Relaxed point defects in Zr3Sc2In10Pb5 (F222)

Each is one defect in a periodic cell, named by the atoms that it adds and removes. Nearby atoms may have rearranged, and its site needn't be the most stable one. Unless it was free, the lattice is the bulk crystal's, which may come from another functional.

One interstitial H atom (HIn30Pb15Sc6Zr9), relaxed in r2SCAN with the lattice free:
61
Lattice="0 0 -9.8376 -9.3473 0.0231 14.7564 18.6562 15.5875 -44.2692" pbc="T T T"
Zr 15.532 15.593 -49.168
In 15.551 15.587 -44.317
In 14.013 14.065 -41.817
Sc 12.451 12.483 -39.346
Pb 10.901 10.925 -36.923
Pb 14.117 13.877 -36.947
In 10.873 14.063 -36.908
Sc 9.351 12.491 -34.457
In 12.458 12.475 -34.476
Pb 7.782 10.937 -32.012
In 10.899 10.91 -31.996
Pb 10.902 14.01 -31.987
In 7.831 14.094 -31.991
Zr 9.335 9.35 -29.55
Sc 6.213 12.488 -29.538
In 9.326 12.47 -29.546
Pb 7.775 7.799 -27.093
Pb 4.666 10.949 -27.087
In 7.787 10.89 -27.092
Pb 7.761 14.011 -27.075
In 6.243 12.457 -24.653
In 6.217 6.225 -24.632
Zr 6.222 9.348 -24.635
In 9.333 9.373 -24.632
Pb 4.661 7.772 -22.173
In 7.775 7.799 -22.171
In 4.666 10.833 -22.168
In 3.097 6.246 -19.714
Zr 6.214 6.248 -19.713
Zr 3.099 9.381 -19.705
In 6.218 9.368 -19.714
Pb 1.541 7.849 -17.254
Pb 4.649 4.674 -17.248
In 4.661 7.807 -17.249
In 3.092 3.123 -14.801
Zr 3.103 6.241 -14.786
In -0.016 6.254 -14.795
In 3.106 9.376 -14.795
In 1.536 1.534 -12.304
Pb 1.536 4.673 -12.33
In 4.651 4.689 -12.321
In 1.541 7.815 -12.33
In -0.041 3.165 -9.897
Zr -0.02 6.273 -9.879
Sc 3.098 3.115 -9.833
In -1.628 1.528 -7.397
Pb 1.433 1.722 -7.435
Pb -1.58 4.685 -7.418
In 1.536 4.789 -7.411
In -0.001 0.012 -4.967
In -3.123 3.152 -4.952
Sc -0.011 3.133 -4.944
In -4.671 1.559 -2.476
Pb -1.559 1.611 -2.481
In -1.585 4.731 -2.498
Zr -6.227 0.017 0.036
Sc -3.149 3.13 -0.025
Pb -4.699 1.612 2.444
Zr -9.33 0.029 4.939
In -6.227 0.017 4.927
H -6.227 0.017 7.967
